Relaxed point defects in Hf4AlC2 (Cmcm)

Each is one defect in a periodic cell, named by the atoms that it adds and removes. Nearby atoms may have rearranged, and its site needn't be the most stable one. Unless it was free, the lattice is the bulk crystal's, which may come from another functional.

Cl in place of one C atom (Al10C19ClHf40), relaxed in r2SCAN:
70
Lattice="-8.4233 -5.6246 0 16.8465 0 0 0 0 11.7825" pbc="T T T"
Hf 0.004 -0.018 0.025
C -1.684 -1.527 0.708
C 1.691 -1.527 0.708
C 5.071 -1.514 0.701
C 11.782 -1.514 0.701
Cl 8.427 -1.428 0.745
Hf -3.379 -2.922 1.238
Hf 0.004 -2.94 1.238
Hf 3.386 -2.922 1.238
Hf 6.63 -3.058 1.261
Hf 10.224 -3.058 1.262
Al -1.698 -4.379 2.938
Al 1.706 -4.379 2.938
Al 8.427 -4.389 2.943
Hf 1.688 -0.918 2.938
Hf 15.166 -0.918 2.938
Al -5.007 -4.421 2.983
Al 5.014 -4.421 2.983
Hf 5.088 -0.937 2.955
Hf 11.766 -0.937 2.956
Hf 8.427 -0.886 3.164
Hf 0.004 -2.948 4.639
Hf 6.738 -2.953 4.661
Hf 10.116 -2.953 4.661
Hf -3.363 -2.925 4.653
Hf 3.371 -2.924 4.653
C -1.68 -1.527 5.186
C 1.687 -1.526 5.185
C 5.056 -1.531 5.194
C 8.427 -1.539 5.24
C 11.798 -1.531 5.194
Hf -5.043 -5.624 5.896
Hf -1.685 -5.623 5.918
Hf 1.693 -5.623 5.917
Hf 5.051 -5.624 5.895
Hf 0.004 -0.006 5.886
C -3.366 -4.09 6.593
C 0.004 -4.083 6.604
C 3.373 -4.09 6.593
C 6.743 -4.107 6.603
C 10.111 -4.107 6.603
Hf -1.68 -2.68 7.131
Hf 1.687 -2.68 7.131
Hf 5.065 -2.689 7.138
Hf 11.789 -2.689 7.138
Hf 8.427 -2.704 7.162
Hf -6.727 -4.726 8.831
Hf -3.368 -4.689 8.823
Hf 0.004 -4.677 8.84
Hf 3.375 -4.689 8.822
Hf 6.734 -4.727 8.831
Al 0.004 -1.236 8.83
Al 3.385 -1.235 8.826
Al 6.748 -1.212 8.836
Al 10.106 -1.212 8.836
Al 13.468 -1.235 8.826
Hf 8.427 -2.801 10.444
Hf 5.06 -2.675 10.522
Hf 11.794 -2.675 10.523
Hf -1.679 -2.648 10.533
Hf 1.686 -2.648 10.533
C -3.393 -4.073 11.059
C 0.004 -4.092 11.076
C 3.4 -4.073 11.059
C 6.741 -4.107 11.071
C 10.112 -4.107 11.072
Hf -1.844 -5.511 11.683
Hf 1.851 -5.511 11.684
Hf -5.066 -5.623 11.778
Hf 5.072 -5.623 11.778
